Relaxed surfaces of MnCo7 (Im-3m)

Miller indices refer to the conventional cell with roughly a = 5.6 Å. A slab's termination, or an adsorbate's site, needn't be the most stable one. Unless it was free, the lattice is the bulk crystal's, which may come from another functional.

A (321) slab (49 Co and 7 Mn atoms, net moment 119.4 μB), relaxed in r2SCAN with the first 20 atoms held:
56
Lattice="4.8944 0 0 -1.6315 12.2088 0 0 0 24.8531" pbc="T T F"
Co 1.631 0.872 10.916
Co 4.079 0.872 10.916
Co 0.816 6.976 10.916
Mn 3.263 6.976 10.916
Co 1.631 4.796 11.671
Co 4.079 4.796 11.671
Co 0.816 10.901 11.671
Co 3.263 10.901 11.671
Mn 0 2.616 12.427
Co 2.447 2.616 12.427
Co -0.816 8.721 12.427
Co 1.631 8.721 12.427
Co 0.816 0.436 13.182
Co 3.263 0.436 13.182
Co 0 6.54 13.182
Co 2.447 6.54 13.182
Co 0.816 4.36 13.937
Co 3.263 4.36 13.937
Mn 0 10.465 13.937
Co 2.447 10.465 13.937
Co 2.414 11.75 7.204
Co -0.036 11.747 7.37
Mn 1.555 3.526 7.775
Co 0.792 9.557 7.914
Co 3.23 9.634 8.02
Co 4.022 3.437 8.133
Co 0.002 1.302 8.607
Co 2.449 1.341 8.636
Co -0.797 7.409 8.652
Co 1.643 7.407 8.756
Co 0.019 5.24 9.371
Co 2.468 5.248 9.358
Mn 1.6 11.335 9.379
Co -0.844 11.34 9.47
Co 0.823 3.059 10.134
Co -0.015 9.13 10.122
Co 3.23 3.051 10.21
Co 2.428 9.158 10.188
Co 1.641 2.184 14.664
Co 4.068 2.162 14.718
Co 0.835 8.266 14.651
Co 3.266 8.272 14.686
Co 2.494 0.032 15.43
Co -1.621 12.204 15.424
Co 4.052 6.081 15.471
Mn 1.605 6.084 15.584
Co 2.472 3.849 16.095
Co 0.009 3.874 16.117
Co -0.826 10.021 16.235
Co 1.593 10.018 16.203
Co 0.879 1.698 16.82
Co 0.044 7.899 16.762
Co 2.509 7.999 16.881
Mn 3.336 1.773 17.151
Co 0.06 11.806 17.524
Co 2.522 11.665 17.555
